Relaxed surfaces of GaScO3 (C2/m)

Miller indices refer to the conventional cell with roughly a = 12.7 Å, b = 3.2 Å, c = 5.9 Å, beta = 102.5°. A slab's termination, or an adsorbate's site, needn't be the most stable one. Unless it was free, the lattice is the bulk crystal's, which may come from another functional.

A (100) slab with NH3 added as an adsorbate (Ga8H3NO24Sc8), relaxed in r2SCAN with the first 12 atoms held:
44
Lattice="-6.3335 0 0 -3.1667 -5.9481 0 0 0 25.4593" pbc="T T F"
O -6.339 -5.543 6.297
O -3.172 -5.543 6.296
O -6.338 -2.868 6.323
O -3.172 -2.868 6.323
Sc -7.921 -4.21 6.56
Sc -4.755 -4.21 6.56
Ga -6.339 -1.225 7.151
Ga -3.172 -1.226 7.152
O -4.755 -1.209 8.173
O -1.588 -1.209 8.173
O -7.922 -4.236 8.58
O -4.755 -4.236 8.581
Ga -6.338 -4.195 9.564
Ga -3.171 -4.192 9.562
Sc -4.756 -1.274 10.255
Sc -1.588 -1.274 10.254
O -6.338 -2.565 10.371
O -3.172 -2.564 10.371
O -6.338 -5.77 10.519
O -3.172 -5.766 10.517
O -4.763 -1.063 12.444
O -1.58 -1.063 12.444
O -7.913 -4.264 12.594
O -4.763 -4.264 12.597
Sc -6.338 -5.567 12.704
Sc -3.171 -5.548 12.7
Ga -4.78 -2.634 13.411
Ga -1.564 -2.635 13.408
O -6.339 -2.594 14.426
O -3.172 -2.591 14.358
O -6.337 -5.623 14.787
O -3.169 -5.62 14.783
Ga -7.921 -5.6 15.799
Ga -4.752 -5.599 15.797
Sc -3.171 -2.616 16.354
Sc -6.345 -2.604 16.518
O -7.943 -3.969 16.655
O -4.729 -3.972 16.66
O -4.735 -1.268 16.69
O -1.607 -1.267 16.687
N -6.242 -2.808 18.881
H -5.678 -3.644 18.985
H -7.13 -2.956 19.343
H -5.759 -2.037 19.324

A (100) slab with NH3 added as an adsorbate (Ga8H3NO24Sc8), relaxed in r2SCAN with the first 12 atoms held:
44
Lattice="-6.3335 0 0 -3.1667 -5.9481 0 0 0 25.4593" pbc="T T F"
O -6.339 -5.543 6.297
O -3.172 -5.543 6.296
O -6.338 -2.868 6.323
O -3.172 -2.868 6.323
Sc -7.921 -4.21 6.56
Sc -4.755 -4.21 6.56
Ga -6.339 -1.225 7.151
Ga -3.172 -1.226 7.152
O -4.755 -1.209 8.173
O -1.588 -1.209 8.173
O -7.922 -4.236 8.58
O -4.755 -4.236 8.581
Ga -6.338 -4.193 9.564
Ga -3.171 -4.191 9.561
Sc -4.755 -1.272 10.255
Sc -1.588 -1.272 10.254
O -6.338 -2.564 10.371
O -3.172 -2.563 10.371
O -6.338 -5.769 10.518
O -3.172 -5.765 10.516
O -4.763 -1.061 12.444
O -1.581 -1.061 12.444
O -7.914 -4.263 12.592
O -4.763 -4.263 12.592
Sc -6.339 -5.565 12.703
Sc -3.172 -5.546 12.699
Ga -4.781 -2.634 13.407
Ga -1.563 -2.634 13.407
O -6.339 -2.592 14.423
O -3.172 -2.591 14.357
O -6.338 -5.621 14.785
O -3.171 -5.618 14.782
Ga -7.922 -5.604 15.796
Ga -4.754 -5.604 15.796
Sc -3.173 -2.618 16.352
Sc -6.344 -2.621 16.516
O -7.944 -3.974 16.656
O -4.733 -3.976 16.659
O -4.734 -1.271 16.687
O -1.61 -1.273 16.684
N -6.26 -2.646 18.886
H -5.754 -3.476 19.166
H -5.736 -1.829 19.174
H -7.159 -2.637 19.348
